Relaxed point defects in Sc6PtCl10 (P-1)

Each is one defect in a periodic cell, named by the atoms that it adds and removes. Nearby atoms may have rearranged, and its site needn't be the most stable one. Unless it was free, the lattice is the bulk crystal's, which may come from another functional.

One interstitial Pt atom (Cl30Pt4Sc18, charge -4), loosely relaxed in r2SCAN:
52
Lattice="-3.3614 -5.0597 -7.8381 -7.5924 -3.0767 7.683 -8.8147 7.946 0.0294" pbc="T T T"
Sc -13.269 1.841 -5.876
Cl -9.144 -2.437 -5.644
Cl -5.763 -3.925 -5.202
Cl -11.258 2.345 -4.278
Cl -7.63 0.225 -3.852
Cl -14.17 0.724 -3.522
Cl -4.149 -1.669 -2.792
Cl -10.858 -1.132 -2.77
Sc -5.207 0.711 -2.612
Cl -7.562 -3.005 -2.221
Cl -9.776 5.198 -2.145
Sc -12.076 1.012 -1.926
Sc -1.981 -0.469 -1.726
Cl -11.041 -4.559 -1.572
Sc -8.487 -0.68 -1.649
Sc -15.07 -0.7 -1.434
Cl -13.112 3.311 -1.194
Cl -9.688 1.658 -1.082
Cl -6.615 3.77 -0.966
Cl -3.323 1.594 -0.937
Sc -5.541 -2.333 -0.848
Cl -16.454 1.61 -0.757
Sc -7.869 5.902 -0.665
Sc -12.121 -2.362 -0.578
Pt -6.505 -0.047 -0.264
Pt -11.029 -7.971 -0.194
Pt -13.123 -0.108 0.052
Cl -9.596 -1.888 0.383
Sc -12.061 -5.739 0.548
Sc -7.621 2.093 0.534
Cl -14.003 -3.938 0.583
Cl -3.288 -1.672 0.623
Cl -16.557 -1.629 0.619
Sc -14.064 2.034 0.88
Sc -4.596 0.625 1.197
Cl -6.421 -3.521 1.257
Sc -17.881 0.57 1.328
Cl -8.896 4.555 1.361
Sc -7.511 -1.191 1.762
Sc -13.968 -1.701 1.93
Cl -10.026 -5.162 1.963
Sc -11.436 0.006 2.075
Cl -12.082 2.628 2.243
Cl -8.935 0.864 2.513
Pt -11.609 -2.5 2.607
Cl -15.765 1.225 2.611
Cl -5.495 -0.683 3.373
Cl -8.272 -2.455 3.984
Cl -13.151 -0.047 3.993
Cl -14.017 3.953 5.072
Cl -10.658 2.337 5.419
Sc -6.5 -1.79 5.69

One interstitial Pt atom (Cl30Pt4Sc18, charge -1, atomic moments summing to 0.7 μB), relaxed in r2SCAN:
52
Lattice="-3.3614 -5.0597 -7.8381 -7.5924 -3.0767 7.683 -8.8147 7.946 0.0294" pbc="T T T"
Sc -12.978 1.768 -5.752
Cl -8.996 -2.46 -5.591
Cl -5.598 -4.062 -5.1
Cl -11.084 2.151 -3.974
Cl -14.055 0.371 -3.778
Cl -7.634 0.558 -3.65
Cl -10.915 -1.125 -2.706
Cl -4.088 -1.028 -2.592
Cl -7.599 -2.697 -2.341
Sc -9.621 -6.846 -2.069
Sc -5.579 1.101 -2.088
Sc -12.313 0.992 -1.971
Sc -15.18 -1.176 -1.896
Cl -9.623 5.292 -1.944
Cl -7.396 -5.829 -1.757
Sc -8.612 -0.591 -1.51
Cl -6.985 3.229 -1.483
Cl -10.861 -4.577 -1.342
Sc -1.644 -0.463 -1.279
Cl -13.166 3.378 -1.247
Sc -5.616 -2.259 -0.9
Sc -12.244 -2.357 -0.776
Cl -10.074 1.53 -0.622
Cl -3.154 1.651 -0.581
Sc -7.414 5.878 -0.644
Pt -13.494 -0.226 -0.115
Pt -6.585 -0.07 -0.074
Cl -16.041 -3.033 -0.025
Pt -16.448 0.185 0.044
Pt -19.376 -0.023 0.101
Cl -9.981 -1.721 0.584
Sc -11.81 -5.835 0.721
Cl -3.061 -1.624 0.688
Sc -14.516 2.009 0.719
Sc -7.588 2.116 0.738
Cl -6.659 -3.54 1.164
Cl -13.055 -3.65 1.27
Sc -11.535 0.391 1.44
Sc -4.584 0.51 1.386
Cl -8.516 4.541 1.371
Sc -15.008 -1.338 1.632
Sc -7.667 -1.226 1.895
Sc -17.794 0.832 2.101
Cl -12.361 2.606 2.096
Cl -9.998 -4.899 2.229
Cl -9.003 0.906 2.55
Cl -15.366 0.922 3.081
Cl -5.637 -0.81 3.336
Cl -12.067 -0.874 3.541
Cl -8.457 -2.267 4.317
Cl -14.16 3.828 4.764
Cl -10.486 1.874 5.342

One interstitial Pt atom (Cl30Pt4Sc18, charge -3, atomic moments summing to 0.7 μB), loosely relaxed in r2SCAN:
52
Lattice="-3.3614 -5.0597 -7.8381 -7.5924 -3.0767 7.683 -8.8147 7.946 0.0294" pbc="T T T"
Sc -13.242 1.816 -5.856
Cl -9.119 -2.442 -5.651
Cl -5.757 -3.95 -5.216
Cl -11.246 2.345 -4.276
Cl -7.646 0.265 -3.838
Cl -14.16 0.719 -3.53
Cl -4.112 -1.592 -2.788
Cl -10.866 -1.14 -2.768
Sc -5.286 0.736 -2.592
Cl -7.56 -2.997 -2.236
Cl -9.745 5.162 -2.119
Sc -12.067 1.028 -1.934
Sc -8.497 -0.687 -1.644
Sc -1.937 -0.553 -1.609
Cl -11.039 -4.579 -1.547
Sc -15.078 -0.681 -1.463
Cl -13.117 3.32 -1.22
Cl -9.687 1.647 -1.064
Cl -3.309 1.566 -0.973
Cl -6.579 3.741 -0.956
Sc -5.552 -2.34 -0.867
Cl -16.463 1.599 -0.77
Sc -7.828 5.864 -0.654
Sc -12.124 -2.323 -0.636
Pt -6.501 -0.058 -0.261
Pt -11.001 -8.006 -0.193
Pt -13.138 -0.095 0.036
Cl -9.605 -1.888 0.383
Sc -12.048 -5.809 0.526
Sc -7.614 2.086 0.548
Cl -3.269 -1.667 0.607
Cl -16.532 -1.643 0.61
Cl -13.887 -3.937 0.657
Sc -14.073 2.058 0.863
Sc -4.601 0.619 1.201
Cl -6.422 -3.513 1.258
Sc -17.862 0.552 1.33
Cl -8.86 4.547 1.378
Sc -7.523 -1.203 1.768
Cl -10.044 -5.173 1.925
Sc -14.012 -1.603 1.95
Sc -11.453 0.083 2.035
Cl -12.086 2.658 2.222
Cl -8.944 0.865 2.509
Pt -11.674 -2.439 2.585
Cl -15.757 1.214 2.597
Cl -5.528 -0.707 3.373
Cl -8.402 -2.425 4.02
Cl -13.146 -0.006 3.986
Cl -14.037 3.942 5.061
Cl -10.686 2.318 5.449
Sc -6.509 -1.818 5.677

One interstitial Cl atom (Cl31Pt3Sc18, charge -1), relaxed in r2SCAN:
52
Lattice="-3.3614 -5.0597 -7.8381 -7.5924 -3.0767 7.683 -8.8147 7.946 0.0294" pbc="T T T"
Cl -9.059 -2.294 -5.782
Sc -13.055 1.989 -5.591
Cl -6.008 -3.987 -5.209
Cl -3.163 -3.773 -4.415
Cl -10.778 1.421 -4.417
Cl -14.194 0.581 -3.665
Cl -7.588 0.52 -3.645
Cl -10.899 -1.352 -2.777
Cl -4.273 -1.023 -2.769
Cl -7.601 -2.965 -2.195
Sc -12.119 0.936 -2.135
Sc -5.623 1.111 -2.054
Cl -9.827 5.247 -2.101
Sc -8.602 -0.764 -1.566
Sc -15.176 -0.744 -1.594
Cl -11.138 -4.692 -1.426
Sc -1.978 -0.508 -1.373
Cl -13.214 3.315 -1.382
Cl -6.734 3.426 -1.387
Sc -12.26 -2.405 -0.873
Sc -5.573 -2.257 -0.855
Cl -16.402 1.467 -0.841
Cl -9.93 1.526 -0.786
Cl -3.423 1.651 -0.735
Sc -7.849 5.795 -0.685
Pt -10.93 -8.068 -0.084
Pt -13.199 -0.168 -0.123
Pt -6.683 -0.092 -0.101
Cl -16.45 -1.821 0.507
Cl -9.936 -1.768 0.571
Cl -3.335 -1.646 0.599
Sc -14.171 2.048 0.652
Sc -7.688 2.127 0.676
Sc -11.677 -5.852 0.979
Cl -13.132 -3.652 1.246
Cl -8.9 4.422 1.22
Cl -6.351 -3.51 1.277
Sc -11.239 0.452 1.348
Sc -4.734 0.555 1.337
Cl -9.362 -4.936 1.402
Sc -17.792 0.459 1.51
Sc -14.221 -1.318 1.884
Sc -7.654 -1.276 1.91
Cl -12.161 2.66 2.054
Cl -8.965 0.918 2.638
Cl -15.446 0.87 2.654
Cl -12.188 -0.819 3.435
Cl -5.654 -0.714 3.474
Cl -8.62 -2.365 4.172
Cl -14.131 3.878 5
Cl -10.919 2.074 5.581
Sc -6.583 -1.867 5.741

One interstitial Cl atom (Cl31Pt3Sc18, charge -3), relaxed in r2SCAN:
52
Lattice="-3.3614 -5.0597 -7.8381 -7.5924 -3.0767 7.683 -8.8147 7.946 0.0294" pbc="T T T"
Sc -13.114 1.647 -5.826
Cl -8.954 -2.316 -5.674
Cl -5.755 -4.213 -5.049
Cl -11.077 2.025 -4.227
Cl -13.781 -0.018 -3.905
Cl -7.609 0.595 -3.526
Cl -10.806 -1.239 -2.715
Cl -4.277 -0.996 -2.651
Cl -7.527 -2.837 -2.16
Cl -15.627 1.765 -2.163
Sc -12.226 0.967 -2.09
Cl -9.73 5.24 -2.141
Sc -5.571 1.129 -1.969
Sc -9.253 -6.726 -1.631
Sc -15.296 -0.682 -1.47
Sc -1.843 -0.467 -1.511
Sc -8.564 -0.681 -1.438
Cl -11.105 -4.624 -1.332
Cl -13.039 3.449 -1.292
Cl -6.651 3.416 -1.336
Sc -12.293 -2.369 -0.83
Sc -7.692 5.885 -0.769
Sc -5.518 -2.23 -0.728
Cl -9.915 1.561 -0.71
Cl -3.318 1.658 -0.574
Pt -19.713 -0.15 -0.083
Pt -13.227 -0.159 -0.081
Pt -6.603 -0.056 0.012
Cl -8.324 -5.253 0.321
Sc -14.583 1.991 0.437
Cl -9.907 -1.751 0.622
Cl -3.241 -1.655 0.629
Cl -16.479 -2.064 0.681
Sc -7.606 2.135 0.749
Sc -11.938 -5.979 0.751
Cl -8.739 4.438 1.159
Cl -13.157 -3.637 1.309
Sc -17.677 0.416 1.4
Sc -11.339 0.541 1.385
Cl -6.19 -3.344 1.476
Sc -4.662 0.502 1.52
Sc -14.292 -1.286 1.892
Sc -7.681 -1.249 1.993
Cl -12.392 2.639 2.033
Cl -10.359 -5.678 2.612
Cl -8.993 1.008 2.656
Cl -15.474 0.857 2.754
Cl -12.228 -0.806 3.482
Cl -5.849 -0.565 3.608
Cl -8.885 -2.356 3.999
Cl -14.055 3.937 4.956
Cl -10.96 2.028 5.713

One interstitial Cl atom (Cl31Pt3Sc18, charge -2, atomic moments summing to 0.8 μB), loosely relaxed in r2SCAN:
52
Lattice="-3.3614 -5.0597 -7.8381 -7.5924 -3.0767 7.683 -8.8147 7.946 0.0294" pbc="T T T"
Cl -9.04 -2.319 -5.791
Sc -12.902 2.046 -5.454
Cl -6.017 -4.006 -5.218
Cl -3.187 -3.724 -4.347
Cl -10.64 1.478 -4.293
Cl -14.194 0.537 -3.708
Cl -7.553 0.492 -3.656
Cl -10.917 -1.349 -2.799
Cl -4.289 -1.001 -2.785
Cl -7.63 -2.945 -2.206
Sc -12.148 0.946 -2.185
Sc -5.625 1.122 -2.054
Cl -9.822 5.213 -2.055
Sc -15.171 -0.724 -1.621
Sc -8.625 -0.74 -1.578
Cl -11.133 -4.68 -1.441
Sc -1.974 -0.528 -1.354
Cl -13.242 3.325 -1.388
Cl -6.733 3.428 -1.387
Sc -12.255 -2.397 -0.873
Sc -5.584 -2.248 -0.871
Cl -16.383 1.5 -0.94
Cl -9.94 1.541 -0.771
Cl -3.426 1.646 -0.739
Sc -7.843 5.815 -0.639
Pt -10.94 -8.059 -0.106
Pt -13.199 -0.169 -0.124
Pt -6.706 -0.09 -0.111
Cl -16.429 -1.839 0.493
Cl -3.4 -1.681 0.542
Cl -9.94 -1.766 0.559
Sc -14.221 2.03 0.615
Sc -7.687 2.13 0.673
Sc -11.667 -5.863 0.953
Cl -13.113 -3.645 1.255
Cl -6.383 -3.51 1.252
Sc -11.249 0.466 1.329
Sc -4.73 0.52 1.318
Cl -8.83 4.41 1.286
Cl -9.352 -4.951 1.404
Sc -17.861 0.406 1.645
Sc -14.231 -1.32 1.866
Sc -7.666 -1.282 1.904
Cl -12.198 2.661 2.028
Cl -15.441 0.868 2.648
Cl -8.965 0.912 2.634
Cl -12.191 -0.806 3.43
Cl -5.664 -0.723 3.454
Cl -8.619 -2.382 4.169
Cl -14.137 3.865 5.008
Cl -10.916 2.072 5.578
Sc -6.575 -1.872 5.75

Sc in place of one Pt atom (Cl30Pt2Sc19, charge +1, atomic moments summing to 2.9 μB), loosely relaxed in r2SCAN:
51
Lattice="-3.3614 -5.0597 -7.8381 -7.5924 -3.0767 7.683 -8.8147 7.946 0.0294" pbc="T T T"
Sc -13.032 1.821 -5.942
Cl -8.905 -2.351 -5.73
Cl -5.602 -4.048 -5.166
Sc -10.539 4.198 -4.908
Cl -11.039 1.876 -4.203
Cl -14.166 0.594 -3.699
Cl -7.614 0.57 -3.597
Cl -10.883 -1.188 -2.778
Cl -4.118 -1.074 -2.66
Cl -7.576 -2.9 -2.262
Cl -9.956 5.137 -2.298
Sc -12.202 0.981 -2.054
Sc -5.526 1.018 -2.091
Sc -15.208 -0.713 -1.648
Sc -8.559 -0.712 -1.53
Cl -11.02 -4.523 -1.435
Cl -13.205 3.336 -1.387
Cl -6.631 3.293 -1.369
Sc -1.728 -0.472 -1.297
Cl -16.527 1.537 -0.967
Sc -12.32 -2.338 -0.92
Sc -5.563 -2.302 -0.896
Sc -7.97 5.338 -0.75
Cl -9.905 1.536 -0.705
Cl -3.181 1.637 -0.68
Pt -13.278 -0.154 -0.094
Pt -6.545 -0.11 -0.079
Sc -18.399 -0.116 -0.006
Cl -16.54 -1.969 0.378
Cl -9.911 -1.731 0.538
Sc -11.844 -6.032 0.583
Cl -3.122 -1.664 0.611
Sc -14.241 2.054 0.663
Sc -7.563 2.041 0.792
Cl -13.289 -3.684 1.067
Cl -6.555 -3.581 1.195
Cl -8.832 4.333 1.349
Sc -11.286 0.454 1.383
Sc -4.545 0.539 1.365
Sc -14.297 -1.395 1.84
Sc -7.617 -1.283 1.877
Cl -10.214 -4.722 2.023
Cl -12.271 2.647 2.097
Cl -15.58 0.865 2.624
Cl -8.923 0.865 2.668
Cl -5.467 -0.849 3.346
Cl -12.228 -0.897 3.392
Cl -8.666 -2.365 4.114
Cl -14.434 3.979 5.279
Sc -6.704 -1.533 5.451
Cl -10.915 2.145 5.453

Sc in place of one Pt atom (Cl30Pt2Sc19, charge +3), relaxed in r2SCAN:
51
Lattice="-3.3614 -5.0597 -7.8381 -7.5924 -3.0767 7.683 -8.8147 7.946 0.0294" pbc="T T T"
Sc -13.018 1.823 -5.9
Cl -8.881 -2.377 -5.719
Cl -5.55 -4.039 -5.136
Sc -10.56 4.316 -4.683
Cl -11.036 1.941 -4.191
Cl -14.163 0.62 -3.697
Cl -7.59 0.57 -3.584
Cl -10.918 -1.172 -2.778
Cl -4.039 -1.106 -2.598
Cl -7.633 -2.903 -2.286
Cl -9.921 5.135 -2.189
Sc -5.47 0.965 -2.096
Sc -12.207 0.983 -2.045
Sc -15.244 -0.707 -1.711
Sc -8.587 -0.703 -1.554
Cl -10.959 -4.499 -1.373
Cl -6.587 3.221 -1.396
Cl -13.206 3.33 -1.384
Sc -1.597 -0.419 -1.213
Sc -12.378 -2.361 -0.958
Sc -5.614 -2.344 -0.954
Cl -16.621 1.505 -0.992
Cl -9.926 1.532 -0.69
Cl -3.107 1.631 -0.672
Sc -7.87 5.211 -0.732
Pt -13.316 -0.163 -0.103
Pt -6.536 -0.123 -0.093
Sc -18.5 -0.071 0.033
Cl -16.653 -1.935 0.304
Cl -9.937 -1.726 0.518
Sc -11.825 -6.013 0.633
Cl -3.011 -1.635 0.615
Sc -14.219 2.079 0.671
Sc -7.545 2.037 0.826
Cl -13.309 -3.696 1.042
Cl -6.6 -3.604 1.142
Sc -4.5 0.542 1.348
Sc -11.294 0.442 1.398
Cl -8.764 4.341 1.376
Sc -14.293 -1.433 1.838
Sc -7.673 -1.316 1.809
Cl -10.198 -4.693 2.074
Cl -12.276 2.634 2.11
Cl -15.764 0.823 2.471
Cl -8.909 0.839 2.664
Cl -5.412 -0.974 3.211
Cl -12.235 -0.948 3.362
Cl -8.626 -2.287 4.172
Sc -6.635 -1.361 5.331
Cl -14.577 4.025 5.298
Cl -10.954 2.149 5.416

Sc in place of one Pt atom (Cl30Pt2Sc19, charge -1), loosely relaxed in r2SCAN:
51
Lattice="-3.3614 -5.0597 -7.8381 -7.5924 -3.0767 7.683 -8.8147 7.946 0.0294" pbc="T T T"
Sc -11.703 2.208 -7.343
Cl -8.967 -2.255 -5.713
Sc -13.541 1.772 -5.738
Cl -5.777 -3.973 -5.057
Cl -11.218 2.121 -4.503
Cl -14.27 0.537 -3.567
Cl -7.585 0.648 -3.568
Cl -10.879 -1.16 -2.795
Cl -4.23 -1.048 -2.699
Cl -10.168 5.093 -2.408
Cl -7.616 -2.867 -2.206
Sc -12.173 1.025 -2.106
Sc -5.496 1.075 -2.012
Sc -15.216 -0.718 -1.477
Sc -8.557 -0.665 -1.512
Sc -7.991 5.559 -1.472
Cl -11.055 -4.732 -1.394
Cl -13.214 3.373 -1.411
Cl -6.494 3.414 -1.363
Sc -1.845 -0.613 -1.258
Sc -12.233 -2.388 -0.84
Sc -5.593 -2.241 -0.829
Cl -9.877 1.595 -0.769
Cl -16.398 1.651 -0.788
Cl -3.26 1.595 -0.598
Pt -13.172 -0.13 -0.089
Pt -6.608 -0.051 -0.028
Sc -11.837 -6.236 0.618
Cl -9.874 -1.761 0.584
Cl -3.421 -1.745 0.674
Cl -16.531 -1.637 0.651
Sc -14.125 2.098 0.687
Sc -7.576 2.171 0.711
Cl -8.676 4.625 1.008
Cl -13.164 -3.631 1.211
Cl -6.543 -3.556 1.242
Sc -11.186 0.466 1.352
Sc -17.628 0.827 1.382
Sc -4.663 0.562 1.484
Sc -14.171 -1.319 1.911
Cl -10.004 -5.093 1.992
Sc -7.609 -1.223 2
Cl -12.066 2.716 2.013
Cl -15.338 0.983 2.74
Cl -8.919 0.994 2.653
Cl -12.109 -0.831 3.444
Cl -5.606 -0.723 3.541
Cl -8.577 -2.375 4.234
Cl -13.993 3.908 4.793
Cl -10.899 2.129 5.616
Sc -6.589 -2.084 5.934

Sc in place of one Pt atom (Cl30Pt2Sc19, charge -3), loosely relaxed in r2SCAN:
51
Lattice="-3.3614 -5.0597 -7.8381 -7.5924 -3.0767 7.683 -8.8147 7.946 0.0294" pbc="T T T"
Sc -11.606 2.106 -7.326
Sc -13.548 1.793 -5.757
Cl -8.901 -2.262 -5.694
Cl -5.723 -3.935 -5.035
Cl -11.276 2.038 -4.43
Cl -14.325 0.483 -3.579
Cl -7.569 0.675 -3.52
Cl -10.894 -1.201 -2.778
Cl -4.211 -1.002 -2.712
Cl -10.29 5.033 -2.34
Cl -7.609 -2.837 -2.207
Sc -12.256 0.973 -2.117
Sc -5.451 1.11 -1.995
Sc -8.551 -0.651 -1.469
Cl -11.051 -4.693 -1.403
Sc -15.428 -0.707 -1.388
Cl -13.269 3.369 -1.448
Cl -6.471 3.444 -1.34
Sc -1.813 -0.579 -1.225
Cl -16.398 1.728 -0.889
Sc -12.31 -2.382 -0.844
Sc -5.549 -2.226 -0.832
Cl -9.9 1.58 -0.788
Cl -3.215 1.668 -0.638
Pt -13.235 -0.14 -0.077
Pt -6.574 -0.042 -0.032
Sc -11.777 -6.3 0.559
Cl -9.858 -1.73 0.615
Cl -3.422 -1.791 0.688
Sc -14.233 2.101 0.659
Sc -7.511 2.17 0.738
Cl -16.458 -1.727 0.871
Cl -8.656 4.545 0.951
Cl -6.553 -3.524 1.236
Cl -13.121 -3.61 1.257
Sc -11.221 0.493 1.309
Sc -17.518 0.842 1.263
Sc -4.546 0.553 1.43
Cl -9.988 -5.166 2.025
Sc -14.168 -1.296 1.961
Sc -7.568 -1.176 2.021
Cl -12.096 2.731 1.968
Cl -8.923 1.043 2.647
Cl -15.332 1.013 2.806
Cl -12.08 -0.769 3.468
Cl -5.575 -0.702 3.549
Cl -8.58 -2.36 4.179
Cl -14.01 3.863 4.649
Cl -11.009 2.135 5.676
Sc -6.579 -2.141 5.931
Sc -15.632 2.473 6.026

Sc in place of one Pt atom (Cl30Pt2Sc19, charge +2, atomic moments summing to 0.8 μB), loosely relaxed in r2SCAN:
51
Lattice="-3.3614 -5.0597 -7.8381 -7.5924 -3.0767 7.683 -8.8147 7.946 0.0294" pbc="T T T"
Sc -13.102 1.814 -5.917
Cl -8.924 -2.361 -5.73
Cl -5.614 -4.037 -5.148
Sc -10.501 4.222 -4.81
Cl -11.048 1.862 -4.289
Cl -14.179 0.609 -3.693
Cl -7.597 0.564 -3.6
Cl -10.902 -1.188 -2.786
Cl -4.103 -1.081 -2.672
Cl -7.605 -2.911 -2.271
Cl -9.941 5.135 -2.25
Sc -12.195 0.992 -2.07
Sc -5.508 1.005 -2.097
Sc -15.219 -0.71 -1.66
Sc -8.578 -0.719 -1.556
Cl -11.031 -4.548 -1.424
Cl -13.209 3.328 -1.39
Cl -6.622 3.268 -1.383
Sc -1.698 -0.455 -1.244
Sc -12.325 -2.349 -0.932
Sc -5.577 -2.313 -0.939
Cl -16.572 1.529 -0.945
Cl -9.913 1.537 -0.718
Cl -3.177 1.638 -0.675
Sc -7.914 5.319 -0.741
Pt -13.269 -0.149 -0.105
Pt -6.557 -0.115 -0.093
Sc -18.402 -0.098 0.084
Cl -16.554 -1.962 0.393
Cl -9.921 -1.723 0.526
Sc -11.876 -6.024 0.617
Cl -3.13 -1.661 0.61
Sc -14.23 2.062 0.687
Sc -7.577 2.052 0.784
Cl -13.255 -3.673 1.082
Cl -6.567 -3.578 1.158
Sc -11.277 0.465 1.391
Sc -4.555 0.547 1.36
Cl -8.825 4.356 1.351
Sc -14.304 -1.383 1.836
Sc -7.651 -1.301 1.844
Cl -10.124 -4.758 1.938
Cl -12.255 2.656 2.1
Cl -15.553 0.887 2.671
Cl -8.911 0.864 2.658
Cl -5.459 -0.908 3.286
Cl -12.225 -0.918 3.372
Cl -8.642 -2.356 4.136
Cl -14.454 3.997 5.306
Sc -6.676 -1.485 5.412
Cl -10.935 2.145 5.471

Sc in place of one Pt atom (Cl30Pt2Sc19, charge -2, atomic moments summing to 2.1 μB), loosely relaxed in r2SCAN:
51
Lattice="-3.3614 -5.0597 -7.8381 -7.5924 -3.0767 7.683 -8.8147 7.946 0.0294" pbc="T T T"
Cl -8.952 -2.223 -5.722
Sc -13.396 1.584 -5.646
Cl -5.614 -4.082 -5.113
Cl -11.333 2.027 -4.119
Cl -14.299 0.391 -3.543
Cl -7.592 0.676 -3.45
Cl -4.191 -0.978 -2.692
Cl -10.976 -1.25 -2.646
Cl -7.58 -2.73 -2.263
Cl -10.206 4.964 -2.252
Sc -12.339 0.956 -2.045
Sc -5.481 1.149 -1.973
Sc -15.565 -0.695 -1.381
Sc -8.601 -0.619 -1.435
Cl -13.249 3.429 -1.412
Cl -6.687 3.443 -1.365
Cl -11.102 -4.765 -1.298
Sc -1.713 -0.651 -1.337
Cl -16.363 1.957 -1.226
Sc -12.462 -2.387 -0.764
Sc -5.569 -2.169 -0.831
Cl -9.968 1.571 -0.72
Cl -3.128 1.557 -0.555
Pt -13.372 -0.133 0.001
Pt -6.599 0.022 -0.01
Sc -7.947 6.923 0.211
Sc -11.533 -6.506 0.58
Cl -9.919 -1.722 0.646
Sc -14.278 2.18 0.637
Cl -3.37 -1.712 0.686
Sc -7.627 2.216 0.767
Sc -17.059 0.847 0.963
Cl -16.534 -1.815 1.089
Cl -6.612 -3.454 1.191
Sc -11.305 0.492 1.338
Cl -8.835 4.552 1.297
Cl -13.145 -3.594 1.371
Sc -4.618 0.609 1.466
Cl -9.754 -5.398 1.993
Sc -14.208 -1.333 2.034
Sc -7.647 -1.138 1.988
Cl -12.12 2.739 1.959
Cl -8.992 1.026 2.677
Cl -15.276 1.031 2.975
Cl -12.122 -0.737 3.524
Cl -5.709 -0.51 3.539
Cl -8.56 -2.399 4.157
Cl -13.907 4.212 4.317
Sc -15.427 2.486 5.264
Sc -6.468 -2.062 5.815
Cl -11.161 2.093 5.768

Sc in place of one Cl atom (Cl29Pt3Sc19, charge +2, atomic moments summing to 1.4 μB), loosely relaxed in r2SCAN:
51
Lattice="-3.3614 -5.0597 -7.8381 -7.5924 -3.0767 7.683 -8.8147 7.946 0.0294" pbc="T T T"
Sc -13.219 1.75 -5.799
Cl -8.969 -2.319 -5.718
Cl -5.745 -4.023 -5.124
Cl -11.21 2.338 -4.247
Cl -14.215 0.642 -3.593
Cl -7.638 0.598 -3.626
Cl -10.9 -1.003 -2.929
Cl -4.316 -1.034 -2.749
Cl -7.728 -2.936 -2.131
Sc -12.151 1.135 -2.079
Cl -9.867 5.186 -2.139
Sc -5.678 1.122 -2.031
Sc -15.088 -0.778 -1.586
Sc -8.731 -0.55 -1.502
Sc -2.004 -0.572 -1.45
Cl -10.818 -4.555 -1.389
Cl -13.298 3.391 -1.332
Cl -6.688 3.431 -1.296
Sc -12.129 -2.251 -0.982
Sc -5.572 -2.206 -0.832
Cl -16.507 1.645 -0.689
Cl -9.927 1.698 -0.686
Cl -3.375 1.654 -0.662
Sc -7.859 5.763 -0.749
Pt -10.967 -8.094 -0.141
Pt -13.127 -0.117 -0.09
Pt -6.696 -0.079 -0.035
Sc -8.866 -3.46 0.108
Cl -16.452 -1.797 0.516
Sc -12.052 -5.953 0.627
Cl -3.339 -1.68 0.63
Sc -14.135 2.035 0.745
Sc -7.645 2.171 0.775
Cl -13.041 -3.576 1.116
Cl -6.557 -3.568 1.292
Sc -17.788 0.39 1.343
Cl -8.777 4.502 1.337
Sc -11.199 0.549 1.433
Sc -4.692 0.537 1.427
Cl -9.841 -5.114 1.872
Sc -14.177 -1.334 1.892
Sc -7.679 -1.153 2.047
Cl -12.172 2.736 2.112
Cl -15.492 0.848 2.623
Cl -8.948 0.988 2.738
Cl -12.189 -0.817 3.464
Cl -5.54 -0.792 3.513
Cl -8.637 -2.311 4.197
Cl -14.061 3.867 5.025
Cl -10.795 2.112 5.528
Sc -6.553 -1.95 5.676

Sc in place of one Cl atom (Cl29Pt3Sc19, charge +4), loosely relaxed in r2SCAN:
51
Lattice="-3.3614 -5.0597 -7.8381 -7.5924 -3.0767 7.683 -8.8147 7.946 0.0294" pbc="T T T"
Sc -13.217 1.63 -5.914
Cl -8.906 -2.263 -5.764
Cl -5.519 -3.95 -5.038
Cl -11.108 2.288 -4.259
Sc -3.369 -3.41 -3.565
Cl -7.604 0.614 -3.639
Cl -14.139 0.652 -3.648
Cl -10.812 -1.153 -2.882
Cl -4.255 -1.126 -2.893
Cl -10.043 5.219 -2.412
Cl -7.554 -2.886 -2.255
Sc -12.067 0.957 -2.119
Sc -5.663 1.253 -2.079
Sc -15.128 -0.753 -1.66
Sc -8.546 -0.696 -1.582
Sc -1.977 -0.415 -1.492
Cl -13.15 3.377 -1.506
Cl -10.892 -4.61 -1.393
Cl -6.736 3.474 -1.384
Sc -12.151 -2.308 -0.967
Sc -5.63 -2.301 -0.8
Cl -16.439 1.52 -0.759
Cl -9.863 1.572 -0.755
Sc -7.707 5.823 -0.774
Cl -3.332 1.709 -0.696
Pt -10.925 -8.099 -0.188
Pt -13.163 -0.112 -0.112
Pt -6.551 -0.043 -0.101
Sc -12.038 -5.921 0.474
Cl -16.436 -1.889 0.46
Cl -9.838 -1.728 0.547
Cl -3.26 -1.631 0.566
Sc -7.565 2.166 0.741
Sc -14.195 2.023 0.823
Cl -13.063 -3.601 1.121
Cl -6.519 -3.563 1.238
Sc -17.67 0.29 1.224
Cl -8.797 4.493 1.177
Sc -11.149 0.513 1.388
Sc -4.624 0.595 1.42
Sc -14.155 -1.328 1.885
Sc -7.589 -1.201 1.911
Cl -12.124 2.716 2.005
Cl -15.53 0.816 2.649
Cl -8.862 0.967 2.641
Cl -12.134 -0.852 3.415
Cl -5.533 -0.732 3.445
Cl -8.576 -2.335 4.118
Cl -14.102 3.911 4.934
Cl -10.803 2.127 5.527
Sc -6.512 -1.821 5.627
